Relaxed structures from a DFT study of CHCHCH adsorbed on Si-terminated CoSi2(111) precovered with 16.1 Si per nm²

They can include metastable forms and reference structures, such as a clean host or a free molecule. Learned potentials proposed many of the starting structures, and made any amorphous part.

A slab (C3Co36H3Si90), relaxed in rev-vdW-DF2 with the first 54 atoms held:
132
Lattice="11.3475 0 0 -5.6737 9.8272 0 0 0 30" pbc="T T F"
Si 0 2.184 6
Si 3.783 2.184 6
Si 7.565 2.184 6
Si -1.891 5.46 6
Si 1.891 5.46 6
Si 5.674 5.46 6
Si -3.782 8.735 6
Si 0 8.735 6
Si 3.783 8.735 6
Co 1.891 1.092 6.772
Co 5.674 1.092 6.772
Co 9.456 1.092 6.772
Co 0 4.368 6.772
Co 3.783 4.368 6.772
Co 7.565 4.368 6.772
Co -1.891 7.643 6.772
Co 1.891 7.643 6.772
Co 5.674 7.643 6.772
Si 0 0 7.544
Si 3.783 0 7.544
Si 7.565 0 7.544
Si -1.891 3.276 7.544
Si 1.891 3.276 7.544
Si 5.674 3.276 7.544
Si -3.783 6.552 7.544
Si 0 6.552 7.544
Si 3.783 6.552 7.544
Si 1.891 1.092 9.088
Si 5.674 1.092 9.088
Si 9.456 1.092 9.088
Si 0 4.368 9.088
Si 3.783 4.368 9.088
Si 7.565 4.368 9.088
Si -1.891 7.643 9.088
Si 1.891 7.643 9.088
Si 5.674 7.643 9.088
Co 0 0 9.861
Co 3.783 0 9.861
Co 7.565 0 9.861
Co -1.891 3.276 9.861
Co 1.891 3.276 9.861
Co 5.674 3.276 9.861
Co -3.783 6.552 9.861
Co 0 6.552 9.861
Co 3.783 6.552 9.861
Si 0 2.184 10.633
Si 3.783 2.184 10.633
Si 7.565 2.184 10.633
Si -1.891 5.46 10.633
Si 1.891 5.46 10.633
Si 5.674 5.46 10.633
Si -3.782 8.735 10.633
Si 0 8.735 10.633
Si 3.783 8.735 10.633
Si -1.868 3.255 12.184
Si 1.918 3.26 12.183
Si 5.7 3.261 12.181
Si -3.761 6.539 12.179
Si 0.03 6.542 12.184
Si 3.818 6.546 12.186
Si -5.651 9.799 12.186
Si -1.866 9.811 12.181
Si 1.918 9.812 12.185
Co 0.019 2.156 12.937
Co 3.805 2.171 12.948
Co -1.873 5.449 12.929
Co 1.925 5.457 12.937
Co 7.589 2.17 12.951
Co 5.701 5.448 12.954
Co -3.759 8.718 12.954
Co 0.024 8.722 12.95
Co 3.797 8.727 12.973
Si 1.914 1.076 13.704
Si 5.689 1.083 13.707
Si 9.47 1.08 13.737
Si 0.024 4.354 13.664
Si 3.808 4.356 13.704
Si 7.577 4.357 13.712
Si -1.876 7.639 13.712
Si 1.908 7.638 13.736
Si 5.689 7.635 13.721
Si 0.038 2.141 15.221
Si 3.801 2.173 15.248
Si 7.557 2.161 15.242
Si 1.948 5.448 15.221
Si -1.9 5.465 15.201
Si 0.016 8.753 15.242
Si 5.695 5.457 15.255
Si -3.769 8.718 15.255
Si 3.785 8.734 15.282
Co 0.029 4.351 15.982
Co 1.91 1.072 16.052
Co 5.687 1.084 16.064
Co 9.464 1.103 16.119
Co 3.809 4.362 16.052
Co 7.595 4.356 16.082
Co -1.866 7.624 16.082
Co 1.886 7.631 16.119
Co 5.684 7.638 16.063
Si -1.854 3.283 16.562
Si 0.012 6.516 16.562
Si 1.918 3.26 16.75
Si 5.687 3.269 16.788
Si -3.777 6.548 16.809
Si 3.792 6.542 16.804
Si -5.661 9.824 16.804
Si -1.878 9.819 16.788
Si 1.894 9.826 16.819
Si 0.026 4.352 18.251
Si 1.897 1.088 18.377
Si 5.667 1.095 18.387
Si 3.789 4.364 18.377
Si 7.551 4.388 18.403
Si -1.916 7.645 18.403
Si 5.655 7.654 18.392
Si 9.459 1.131 18.471
Si 1.858 7.621 18.471
Si 0.012 0.003 19.437
Si 3.778 0.008 19.428
Si 7.547 0.01 19.433
Si 1.88 3.282 19.386
Si 5.664 3.275 19.428
Si -1.84 3.38 19.381
Si -0.066 6.454 19.381
Si 3.785 6.539 19.436
Si 7.528 6.573 19.438
C -1.542 3.772 21.15
C -0.257 6.001 21.15
C -0.871 4.87 21.707
H 9.43 3.036 21.869
H 0.191 6.696 21.869
H -0.816 4.839 22.805

A slab (C3Co36H3Si90), relaxed in rev-vdW-DF2 with the first 54 atoms held:
132
Lattice="11.3475 0 0 -5.6737 9.8272 0 0 0 30" pbc="T T F"
Si 0 2.184 6
Si 3.783 2.184 6
Si 7.565 2.184 6
Si -1.891 5.46 6
Si 1.891 5.46 6
Si 5.674 5.46 6
Si -3.782 8.735 6
Si 0 8.735 6
Si 3.783 8.735 6
Co 1.891 1.092 6.772
Co 5.674 1.092 6.772
Co 9.456 1.092 6.772
Co 0 4.368 6.772
Co 3.783 4.368 6.772
Co 7.565 4.368 6.772
Co -1.891 7.643 6.772
Co 1.891 7.643 6.772
Co 5.674 7.643 6.772
Si 0 0 7.544
Si 3.783 0 7.544
Si 7.565 0 7.544
Si -1.891 3.276 7.544
Si 1.891 3.276 7.544
Si 5.674 3.276 7.544
Si -3.783 6.552 7.544
Si 0 6.552 7.544
Si 3.783 6.552 7.544
Si 1.891 1.092 9.088
Si 5.674 1.092 9.088
Si 9.456 1.092 9.088
Si 0 4.368 9.088
Si 3.783 4.368 9.088
Si 7.565 4.368 9.088
Si -1.891 7.643 9.088
Si 1.891 7.643 9.088
Si 5.674 7.643 9.088
Co 0 0 9.861
Co 3.783 0 9.861
Co 7.565 0 9.861
Co -1.891 3.276 9.861
Co 1.891 3.276 9.861
Co 5.674 3.276 9.861
Co -3.783 6.552 9.861
Co 0 6.552 9.861
Co 3.783 6.552 9.861
Si 0 2.184 10.633
Si 3.783 2.184 10.633
Si 7.565 2.184 10.633
Si -1.891 5.46 10.633
Si 1.891 5.46 10.633
Si 5.674 5.46 10.633
Si -3.782 8.735 10.633
Si 0 8.735 10.633
Si 3.783 8.735 10.633
Si -1.86 3.274 12.177
Si 1.921 3.288 12.185
Si 5.685 3.269 12.178
Si -3.76 6.535 12.182
Si 0.025 6.537 12.186
Si 3.787 6.519 12.185
Si -5.653 9.815 12.18
Si -1.866 9.816 12.182
Si 1.908 9.8 12.177
Co 0.039 2.192 12.937
Co 3.8 2.185 12.947
Co 7.58 2.175 12.909
Co 5.682 5.444 12.947
Co -3.761 8.723 12.945
Co 3.795 8.697 12.937
Co -1.862 5.447 12.961
Co 1.894 5.458 13.02
Co 0.026 8.717 12.961
Si 9.483 1.076 13.619
Si 1.912 1.081 13.699
Si 5.683 1.081 13.687
Si 3.787 4.365 13.749
Si 7.579 4.365 13.687
Si -1.874 7.634 13.712
Si 5.694 7.631 13.699
Si 0.012 4.361 13.772
Si 1.903 7.636 13.772
Si 0.057 2.189 15.221
Si 3.769 2.181 15.232
Si 7.584 2.173 15.161
Si 5.669 5.473 15.232
Si -3.758 8.721 15.238
Si 3.806 8.684 15.221
Si -1.869 5.472 15.254
Si 1.874 5.47 15.34
Si 0 8.71 15.254
Co 9.5 1.067 15.911
Co 5.692 1.092 16.04
Co 7.574 4.352 16.041
Co 1.917 1.089 16.059
Co 3.791 4.363 16.135
Co -1.875 7.634 16.072
Co 5.689 7.622 16.059
Co -0.032 4.336 16.203
Co 1.903 7.687 16.204
Si 7.599 0.052 16.608
Si 9.428 3.22 16.608
Si 5.689 3.267 16.555
Si -5.636 9.805 16.698
Si 1.891 3.258 16.842
Si -3.768 6.547 16.762
Si 3.798 6.561 16.842
Si -1.88 9.816 16.762
Si 0.004 6.549 16.866
Si 9.55 1.038 18.13
Si 5.635 1.134 18.337
Si 7.509 4.379 18.337
Si 1.899 1.091 18.381
Si 5.678 7.637 18.381
Si -1.915 7.658 18.396
Si 3.691 4.42 18.474
Si -0.104 4.316 18.576
Si 1.884 7.759 18.578
Si 5.608 3.313 19.323
Si 3.78 0.009 19.426
Si 11.341 0.003 19.385
Si 7.637 0.364 19.379
Si 9.177 3.03 19.382
Si 7.556 6.549 19.425
Si -0.042 6.576 19.447
Si 1.84 3.244 19.484
Si 3.785 6.611 19.485
C 8.2 1.815 20.692
C 6.029 3.068 21.119
H 8.991 1.356 21.308
C 7.149 2.421 21.535
H 5.348 3.462 21.881
H 7.306 2.327 22.619

A slab (C3Co36H3Si90), relaxed in rev-vdW-DF2 with the first 54 atoms held:
132
Lattice="11.3475 0 0 -5.6737 9.8272 0 0 0 30" pbc="T T F"
Si 0 2.184 6
Si 3.783 2.184 6
Si 7.565 2.184 6
Si -1.891 5.46 6
Si 1.891 5.46 6
Si 5.674 5.46 6
Si -3.782 8.735 6
Si 0 8.735 6
Si 3.783 8.735 6
Co 1.891 1.092 6.772
Co 5.674 1.092 6.772
Co 9.456 1.092 6.772
Co 0 4.368 6.772
Co 3.783 4.368 6.772
Co 7.565 4.368 6.772
Co -1.891 7.643 6.772
Co 1.891 7.643 6.772
Co 5.674 7.643 6.772
Si 0 0 7.544
Si 3.783 0 7.544
Si 7.565 0 7.544
Si -1.891 3.276 7.544
Si 1.891 3.276 7.544
Si 5.674 3.276 7.544
Si -3.783 6.552 7.544
Si 0 6.552 7.544
Si 3.783 6.552 7.544
Si 1.891 1.092 9.088
Si 5.674 1.092 9.088
Si 9.456 1.092 9.088
Si 0 4.368 9.088
Si 3.783 4.368 9.088
Si 7.565 4.368 9.088
Si -1.891 7.643 9.088
Si 1.891 7.643 9.088
Si 5.674 7.643 9.088
Co 0 0 9.861
Co 3.783 0 9.861
Co 7.565 0 9.861
Co -1.891 3.276 9.861
Co 1.891 3.276 9.861
Co 5.674 3.276 9.861
Co -3.783 6.552 9.861
Co 0 6.552 9.861
Co 3.783 6.552 9.861
Si 0 2.184 10.633
Si 3.783 2.184 10.633
Si 7.565 2.184 10.633
Si -1.891 5.46 10.633
Si 1.891 5.46 10.633
Si 5.674 5.46 10.633
Si -3.782 8.735 10.633
Si 0 8.735 10.633
Si 3.783 8.735 10.633
Si 3.81 0 12.177
Si 7.606 0.012 12.184
Si 9.466 3.234 12.184
Si 1.915 3.26 12.183
Si 5.693 3.264 12.182
Si -3.769 6.527 12.177
Si 0.026 6.536 12.182
Si 3.808 6.539 12.183
Si -5.665 9.822 12.18
Co -1.877 5.412 12.922
Co 1.913 5.447 12.949
Co -3.778 8.732 12.916
Co 0.048 8.747 12.923
Co 0.017 2.169 12.958
Co 3.806 2.169 12.965
Co 7.566 2.183 13.003
Co 5.698 5.447 12.965
Co 3.804 8.728 12.958
Si -1.872 7.632 13.578
Si 1.901 1.089 13.715
Si 9.467 1.086 13.734
Si 0.023 4.345 13.71
Si 3.804 4.355 13.711
Si 1.922 7.635 13.71
Si 5.681 7.636 13.715
Si 5.686 1.093 13.757
Si 7.57 4.356 13.757
Si -1.886 5.383 15.194
Si 1.947 5.427 15.231
Si -3.804 8.747 15.183
Si 0.068 8.768 15.194
Si 0.002 2.171 15.259
Si 3.795 2.195 15.26
Si 7.541 2.197 15.32
Si 5.669 5.442 15.26
Si 3.794 8.74 15.259
Co -1.855 7.622 15.841
Co 1.896 1.072 16.087
Co 9.446 1.097 16.075
Co 0.021 4.354 16.086
Co 3.8 4.357 16.077
Co 1.913 7.631 16.086
Co 5.692 7.648 16.087
Co 5.643 1.06 16.192
Co 7.576 4.41 16.191
Si 0.016 6.541 16.451
Si -3.744 6.598 16.578
Si -1.913 9.769 16.578
Si 11.334 0.007 16.809
Si -1.878 3.28 16.835
Si 1.912 3.263 16.79
Si 3.804 6.539 16.79
Si 1.894 9.813 16.836
Si 5.684 3.269 16.852
Si -1.777 7.577 18.025
Si 1.857 1.046 18.418
Si 9.412 1.117 18.395
Si 0.033 4.325 18.422
Si 3.8 4.357 18.4
Si 1.944 7.636 18.422
Si 5.696 7.695 18.418
Si 5.629 1.007 18.562
Si 7.616 4.448 18.562
Si -0.019 6.562 19.282
Si 1.935 3.236 19.442
Si 5.684 3.269 19.43
Si 3.839 6.532 19.442
Si -3.604 6.851 19.364
Si -2.061 9.522 19.364
Si 11.271 0.044 19.457
Si -1.853 3.26 19.478
Si 1.924 9.802 19.479
C -2.726 8.125 20.681
C -0.518 6.846 21.055
H -3.485 8.564 21.347
C -1.635 7.491 21.478
H 0.152 6.454 21.828
H -1.778 7.568 22.564
